Trigonal CaIn2GeO6 from first principles

This crystal was modelled from CaB2GeO6 (R-3; itself a constructed crystal) by replacing B by In, then rearranging the In and Ca atoms into a pattern of space group R3.

The geometry is from r2SCAN (VASP, 520 eV cutoff) under symmetry constraints. Single-point runs followed with the hybrid HSE06 (VASP). Values from PBEsol (Quantum ESPRESSO) follow a separate relaxation.

Computing times, on virtual CPUs of a shared Intel Xeon server
Method | k-points | One run
r2SCAN (VASP) | 5×5×5 | not given
r2SCAN (GPAW) | 5×5×5 | 41 min on 8 CPUs
PBEsol (Quantum ESPRESSO) | 5×5×5 | not given
r2SCAN-L (VASP) | 5×5×5 | not given
HSE06 (VASP) | 3×3×3 | not given
One run is the wall time to compute the 20-atom cell from scratch, at fixed geometry with those k-points, plus any analysis of its bands, orbitals and charges, which differs between methods. Semilocal runs correct the energies, forces and stresses of HSE06 (VASP) for a coarse k-mesh, and a single run's time leaves them out.

The HSE06 k-mesh is coarse, which can put its gap about 0.05 eV off.

data_CaIn2GeO6
_symmetry_space_group_name_H-M 'R3'
_symmetry_Int_Tables_number 146
_cell_length_a 5.371
_cell_length_b 5.371
_cell_length_c 30.427
_cell_angle_alpha 90
_cell_angle_beta 90
_cell_angle_gamma 120
loop_
_atom_site_label
_atom_site_fract_x
_atom_site_fract_y
_atom_site_fract_z
In1 0 0 0.0997
In2 0 0 0.6024
In3 0 0 0.3951
Ca1 0 0 0.8942
O1 0.6234 0.0134 0.114
O2 0.3193 0.2805 0.2903
O3 0.3375 0.0515 0.0462
O4 0.0759 0.3225 0.2196
In4 0 0 0.9968
Ca2 0 0 0.5017
Ge1 0 0 0.7472
Ge2 0 0 0.2527

At 0 K, the machine-learned potential MACE-MPA-0 finds no imaginary vibration in a supercell of 80 atoms. In r2SCAN another ordering, of space group R3, lies 67 meV/atom lower.

Property | Method and value
Band gap (eV) | r2SCAN gives 1.63, HSE06 gives 2.61, PBEsol gives 1.20
Formation energy (eV/atom) | r2SCAN gives −2.081, PBEsol gives −1.932
Volume per atom (Å³) | r2SCAN gives 12.67, PBEsol gives 12.58
Harmonic-mean electron mass (m_e) | r2SCAN gives 0.292, PBEsol gives 0.272

In r2SCAN the gap is indirect; the valence edge is mainly O p; the conduction edge is mainly In s and O s.